Relaxed structures: Fm-3m Pb(100) on P4/mmm Ca3BN3(110)

10 cells of Pb(100) on 3 of Ca3BN3(110), with [01-3] along [001]; the film is strained by +3.2% and −4.2% in the plane and +1.1% along its normal. The learned potential PET-MAD placed the film on the substrate, for up to three pairs of terminations. DFT then relaxed up to 6 Å on each side of the interface, with the rest of the substrate held and the rest of the film rigid, and the same atoms of each slab alone.

The interface (B27Ca81N81Pb50), relaxed in r2SCAN+rVV10:
239
Lattice="0 8.0988 0 -15.0383 0 0 0 0 46.08" pbc="T T F"
Ca -12.53 2.194 6.511
Ca -7.517 2.194 6.511
Ca -2.505 2.194 6.511
B -10.026 4.04 6.518
B -5.013 4.04 6.518
B 0 4.04 6.518
Ca -12.53 5.897 6.511
Ca -7.517 5.897 6.511
Ca -2.504 5.897 6.511
N -10.031 2.688 6.566
N -5.018 2.688 6.566
N -0.005 2.688 6.566
N -15.035 5.391 6.574
N -10.022 5.391 6.574
N -5.009 5.391 6.574
Ca -15.035 8.097 6.648
N -12.535 8.093 6.621
Ca -10.022 8.097 6.648
N -7.522 8.093 6.621
Ca -5.01 8.097 6.648
N -2.51 8.093 6.621
Ca -10.025 2.271 9.022
Ca -5.013 2.271 9.022
Ca 0 2.271 9.022
N -12.535 2.705 9.033
N -7.522 2.705 9.033
N -2.509 2.705 9.033
B -12.531 4.05 9.026
B -7.518 4.05 9.026
B -2.506 4.05 9.026
N -12.529 5.395 9.036
N -7.517 5.395 9.036
N -2.504 5.395 9.036
Ca -15.037 5.825 9.024
Ca -10.024 5.825 9.024
Ca -5.011 5.825 9.024
N -10.025 8.097 9.034
N -5.013 8.097 9.034
N 0 8.097 9.034
Ca -12.531 8.096 9.068
Ca -7.519 8.096 9.068
Ca -2.506 8.096 9.068
N -12.532 0 11.533
Ca -10.026 0 11.533
N -7.519 0 11.533
Ca -5.013 0 11.533
N -2.506 0 11.533
Ca 0 0 11.533
Ca -12.532 2.25 11.533
Ca -7.519 2.25 11.533
Ca -2.506 2.25 11.533
N -10.026 2.703 11.533
N -5.013 2.703 11.533
N 0 2.703 11.533
B -10.026 4.049 11.533
B -5.013 4.049 11.533
B 0 4.049 11.533
N -10.026 5.396 11.533
N -5.013 5.396 11.533
N 0 5.396 11.533
Ca -12.532 5.848 11.533
Ca -7.519 5.848 11.533
Ca -2.506 5.848 11.533
Ca -12.532 0 14.039
N -10.026 0 14.039
Ca -7.519 0 14.039
N -5.013 0 14.039
Ca -2.506 0 14.039
N 0 0 14.039
Ca -10.026 2.25 14.039
Ca -5.013 2.25 14.039
Ca 0 2.25 14.039
N -12.532 2.703 14.039
N -7.519 2.703 14.039
N -2.506 2.703 14.039
B -12.532 4.049 14.039
B -7.519 4.049 14.039
B -2.506 4.049 14.039
N -12.532 5.396 14.039
N -7.519 5.396 14.039
N -2.506 5.396 14.039
Ca -10.026 5.848 14.039
Ca -5.013 5.848 14.039
Ca 0 5.848 14.039
N -12.532 0 16.546
Ca -10.026 0 16.546
N -7.519 0 16.546
Ca -5.013 0 16.546
N -2.506 0 16.546
Ca 0 0 16.546
Ca -12.532 2.25 16.546
Ca -7.519 2.25 16.546
Ca -2.506 2.25 16.546
N -10.026 2.703 16.546
N -5.013 2.703 16.546
N 0 2.703 16.546
B -10.026 4.049 16.546
B -5.013 4.049 16.546
B 0 4.049 16.546
N -10.026 5.396 16.546
N -5.013 5.396 16.546
N 0 5.396 16.546
Ca -12.532 5.848 16.546
Ca -7.519 5.848 16.546
Ca -2.506 5.848 16.546
Ca -12.532 0 19.052
N -10.026 0 19.052
Ca -7.519 0 19.052
N -5.013 0 19.052
Ca -2.506 0 19.052
N 0 0 19.052
Ca -10.026 2.25 19.052
Ca -5.013 2.25 19.052
Ca 0 2.25 19.052
N -12.532 2.703 19.052
N -7.519 2.703 19.052
N -2.506 2.703 19.052
B -12.532 4.049 19.052
B -7.519 4.049 19.052
B -2.506 4.049 19.052
N -12.532 5.396 19.052
N -7.519 5.396 19.052
N -2.506 5.396 19.052
Ca -10.026 5.848 19.052
Ca -5.013 5.848 19.052
Ca 0 5.848 19.052
N -12.532 0 21.559
Ca -10.026 0 21.559
N -7.519 0 21.559
Ca -5.013 0 21.559
N -2.506 0 21.559
Ca 0 0 21.559
Ca -12.532 2.25 21.559
Ca -7.519 2.25 21.559
Ca -2.506 2.25 21.559
N -10.026 2.703 21.559
N -5.013 2.703 21.559
N 0 2.703 21.559
B -10.026 4.049 21.559
B -5.013 4.049 21.559
B 0 4.049 21.559
N -10.026 5.396 21.559
N -5.013 5.396 21.559
N 0 5.396 21.559
Ca -12.532 5.848 21.559
Ca -7.519 5.848 21.559
Ca -2.506 5.848 21.559
Ca -12.537 0.005 24.038
Ca -7.519 0.004 24.044
Ca -10.019 2.295 24.017
N -12.55 2.742 24.009
N -7.504 2.716 24.019
B -12.539 4.09 24.036
B -7.519 4.063 24.04
N -2.507 5.385 24.047
N -10.035 0.023 24.075
Ca -2.509 0.008 24.064
N 0 0.015 24.117
Ca -5.004 2.265 24.062
Ca -0.021 2.281 24.067
N -2.509 2.689 24.06
B -2.509 4.036 24.058
N -12.529 5.436 24.053
N -7.534 5.41 24.053
Ca -15.026 5.843 24.061
Ca -10.036 5.847 24.06
Ca -5.025 5.828 24.066
N -5.01 8.093 24.119
N -10.012 2.787 26.337
Ca -10.04 0.058 26.443
N -5.007 2.699 26.419
N -15.004 5.423 26.414
N -5.052 5.398 26.434
N -10.044 5.484 26.432
Ca -15.015 0.01 26.53
Ca -12.527 2.382 26.494
N -0.021 2.724 26.452
B -5.026 4.046 26.487
B -15.035 4.079 26.492
B -10.03 4.132 26.455
Ca -5.041 8.087 26.54
N -7.553 0.039 26.563
N -12.512 0.087 26.599
Ca -7.516 2.333 26.558
Ca -7.579 5.826 26.624
Ca -2.501 5.774 26.561
N -2.498 8.064 26.643
Ca -2.532 2.27 26.699
Ca -12.504 5.879 26.701
Pb -7.885 0.07 28.948
Pb -12.332 0.388 28.997
Pb -2.404 7.885 29.038
Pb -0.05 2.311 29.471
Pb -11.78 3.668 29.482
Pb -5.627 5.887 29.492
Pb -2.716 4.397 29.619
Pb -8.144 3.404 29.708
Pb -5.035 1.649 29.78
Pb -14.326 6.05 29.791
Pb -11.88 6.941 32.049
Pb -10.39 2.28 32.104
Pb -5.889 3.962 32.085
Pb -8.865 5.545 32.132
Pb -14.857 0.512 32.218
Pb -7.374 0.761 32.216
Pb -2.849 2.33 32.18
Pb -13.45 3.81 32.155
Pb -4.454 7.271 32.18
Pb -1.407 5.529 32.265
Pb -12.601 1.437 34.592
Pb -5.082 1.437 34.592
Pb -8.089 3.056 34.592
Pb -0.57 3.056 34.592
Pb -11.097 4.676 34.592
Pb -3.578 4.676 34.592
Pb -14.105 6.296 34.592
Pb -6.585 6.296 34.592
Pb -9.593 7.916 34.592
Pb -2.074 7.916 34.592
Pb -14.862 0.627 37.179
Pb -7.342 0.627 37.179
Pb -10.35 2.247 37.179
Pb -2.831 2.247 37.179
Pb -13.358 3.867 37.179
Pb -5.839 3.867 37.179
Pb -8.846 5.487 37.179
Pb -1.327 5.487 37.179
Pb -11.854 7.106 37.179
Pb -4.335 7.106 37.179
Pb -12.604 1.435 39.575
Pb -5.085 1.435 39.575
Pb -8.092 3.054 39.575
Pb -0.573 3.054 39.575
Pb -11.1 4.674 39.575
Pb -3.581 4.674 39.575
Pb -14.108 6.294 39.575
Pb -6.588 6.294 39.575
Pb -9.596 7.914 39.575
Pb -2.077 7.914 39.575

The strained slab of Fm-3m Pb(100) alone (Pb50), relaxed in r2SCAN+rVV10:
50
Lattice="0 8.0988 0 -15.0383 0 0 0 0 23.04" pbc="T T F"
Pb -12.73 1.575 6.667
Pb -5.217 1.561 6.666
Pb -8.224 3.17 6.671
Pb -0.697 3.193 6.67
Pb -11.226 4.805 6.67
Pb -3.702 4.824 6.67
Pb -14.234 6.427 6.669
Pb -6.704 6.45 6.669
Pb -2.206 8.042 6.666
Pb -9.72 8.055 6.665
Pb -15 0.77 8.972
Pb -7.481 0.77 8.981
Pb -10.491 2.39 8.978
Pb -2.971 2.392 8.968
Pb -13.495 4.011 8.976
Pb -5.976 4.013 8.965
Pb -8.979 5.63 8.967
Pb -1.459 5.63 8.979
Pb -11.989 7.252 8.972
Pb -4.467 7.254 8.982
Pb -12.726 1.57 11.512
Pb -5.207 1.57 11.512
Pb -8.214 3.189 11.512
Pb -0.695 3.189 11.512
Pb -11.222 4.809 11.512
Pb -3.703 4.809 11.512
Pb -14.23 6.429 11.512
Pb -6.71 6.429 11.512
Pb -9.718 8.049 11.512
Pb -2.199 8.049 11.512
Pb -14.986 0.76 14.1
Pb -7.467 0.76 14.1
Pb -10.475 2.38 14.1
Pb -2.956 2.38 14.1
Pb -13.483 4 14.1
Pb -5.963 4 14.1
Pb -8.971 5.62 14.1
Pb -1.452 5.62 14.1
Pb -11.979 7.239 14.1
Pb -4.46 7.239 14.1
Pb -12.729 1.568 16.495
Pb -5.21 1.568 16.495
Pb -8.217 3.187 16.495
Pb -0.698 3.187 16.495
Pb -11.225 4.807 16.495
Pb -3.706 4.807 16.495
Pb -14.233 6.427 16.495
Pb -6.713 6.427 16.495
Pb -9.721 8.047 16.495
Pb -2.202 8.047 16.495
